Relaxed crystal structures

KGeP (P63mc), relaxed in r2SCAN:
{"group": "P6_3mc", "cell": {"a": 3.755, "c": 12.371}, "sites": [["K", "2b", "1/3", "2/3", 0], ["Ge", "2a", 0, 0, 0.2159], ["P", "2b", "1/3", "2/3", 0.307]]}

Cu2Cd3P10 (R3m), relaxed in r2SCAN:
{"group": "R3m", "cell": {"a": 7.436, "c": 18.166}, "sites": [["Cu", "3a", 0, 0, 0], ["Cu", "3a", 0, 0, 0.3834], ["Cd", "9b", 0.1265, 0.8735, 0.8541], ["P", "3a", 0, 0, 0.5119], ["P", "9b", 0.1663, 0.8337, 0.7111], ["P", "9b", 0.1713, 0.8287, 0.342], ["P", "9b", 0.1744, 0.8256, 0.2215]]}

BaGe7P12 (R-3), relaxed in r2SCAN:
{"group": "R-3", "cell": {"a": 12.728, "c": 9.342}, "sites": [["Ba", "3a", 0, 0, 0], ["Ge", "3b", 0, 0, 0.5], ["Ge", "18f", 0.0296, 0.4284, 0.0461], ["P", "18f", 0.0047, 0.5701, 0.7062], ["P", "18f", 0.067, 0.8945, 0.6815]]}

BaGe7P12 (R-3), relaxed in r2SCAN:
{"group": "R-3", "cell": {"a": 12.536, "c": 10.356}, "sites": [["Ba", "3b", 0, 0, 0.5], ["Ge", "3a", 0, 0, 0], ["Ge", "18f", 0.3327, 0.2909, 0.1825], ["P", "18f", 0.1771, 0.086, 0.151], ["P", "18f", 0.394, 0.2656, 0.6965]]}
